Relaxed structures: Fm-3m KF(100) on Fm-3m MgSe(100)

1 cell of KF(100) on 1 of MgSe(100), with [01-1] along [011]; the film is strained by +3.3% and +3.3% in the plane and −1.0% along its normal. The learned potential PET-MAD placed the film on the substrate, for up to three pairs of terminations. DFT then relaxed up to 6 Å on each side of the interface, with the rest of the substrate held and the rest of the film rigid, and the same atoms of each slab alone.

The interface (7 F, 7 K, 7 Mg and 7 Se atoms), relaxed in r2SCAN+rVV10:
28
Lattice="3.8544 0 0 0 3.8544 0 0 0 48" pbc="T T F"
Se 1.933 1.92 6.558
Mg 0.005 3.851 6.771
Mg 1.928 1.928 9.295
Se 3.853 3.852 9.401
Mg 0 0 12.089
Se 1.927 1.927 12.089
Se 0 0 14.815
Mg 1.927 1.927 14.815
Mg 0 0 17.54
Se 1.927 1.927 17.54
Mg 1.928 1.928 20.248
Se 0.001 0.001 20.29
Se 1.928 1.929 22.941
Mg 0.001 0.002 23.088
F 0.002 0.004 25.539
K 1.93 1.933 25.863
K 0.008 0.006 28.36
F 1.935 1.933 28.444
F 0.009 0.009 31.015
K 1.936 1.937 31.015
K 0.009 0.009 33.627
F 1.936 1.937 33.627
F 0.009 0.009 36.239
K 1.936 1.937 36.239
K 0.019 0.017 38.856
F 1.935 1.939 38.868
F 0.009 0.007 41.451
K 1.937 1.936 41.471

The strained slab of Fm-3m KF(100) alone (7 F and 7 K atoms), relaxed in r2SCAN+rVV10:
14
Lattice="3.8544 0 0 0 3.8544 0 0 0 28.8" pbc="T T F"
F 0.024 0.011 6.57
K 1.95 1.938 6.553
K 0.016 0.004 9.173
F 1.941 1.932 9.16
F 0.02 0.01 11.791
K 1.948 1.937 11.791
K 0.02 0.01 14.403
F 1.948 1.937 14.403
F 0.02 0.01 17.015
K 1.948 1.937 17.015
K 0.03 0.018 19.632
F 1.946 1.939 19.644
F 0.02 0.008 22.227
K 1.948 1.937 22.247
